Relaxed structures: P63/mmc La(0001) on Fm-3m LaH2(110)

13 cells of La(0001) on 7 of LaH2(110), with [5-4-10] along [1-11]; the film is strained by +1.4% and −1.6% in the plane and +0.3% along its normal. The learned potential PET-MAD placed the film on the substrate, for up to three pairs of terminations. DFT then relaxed up to 6 Å on each side of the interface, with the rest of the substrate held and the rest of the film rigid, and the same atoms of each slab alone.

The strained slab of P63/mmc La(0001) alone (La52), relaxed in r2SCAN+rVV10:
52
Lattice="-7.9914 5.6508 0 -11.9871 -11.3015 0 0 0 22.4" pbc="T T F"
La -12.541 -10.018 6.974
La -14.7 -7.005 7.001
La -11.006 -6.545 6.978
La -7.325 -6.11 6.974
La -16.851 -3.93 6.979
La -13.16 -3.49 6.983
La -9.468 -3.061 6.982
La -5.787 -2.62 6.966
La -11.638 -0.034 6.974
La -7.937 0.408 6.976
La -4.259 0.841 6.976
La -10.087 3.432 6.988
La -6.403 3.885 6.972
La -18.579 -5.207 9.75
La -12.719 -7.813 9.763
La -9.031 -7.373 9.771
La -14.883 -4.77 9.769
La -11.195 -4.342 9.755
La -7.504 -3.906 9.756
La -3.82 -3.475 9.764
La -13.337 -1.292 9.766
La -9.648 -0.852 9.775
La -5.968 -0.423 9.758
La -2.276 0.016 9.768
La -8.117 2.615 9.755
La -4.431 3.048 9.776
La -14.238 -9.201 12.813
La -10.55 -8.766 12.813
La -16.39 -6.158 12.813
La -12.701 -5.723 12.813
La -9.013 -5.289 12.813
La -5.325 -4.854 12.813
La -14.853 -2.681 12.813
La -11.165 -2.246 12.813
La -7.476 -1.811 12.813
La -3.788 -1.377 12.813
La -9.628 1.231 12.813
La -5.939 1.666 12.813
La -8.091 4.709 12.813
La -16.182 -8.314 15.582
La -12.493 -7.88 15.582
La -8.805 -7.445 15.582
La -18.333 -5.272 15.582
La -14.645 -4.837 15.582
La -10.957 -4.402 15.582
La -7.268 -3.968 15.582
La -13.108 -1.36 15.582
La -9.42 -0.925 15.582
La -5.731 -0.49 15.582
La -2.043 -0.056 15.582
La -11.571 2.118 15.582
La -7.883 2.552 15.582
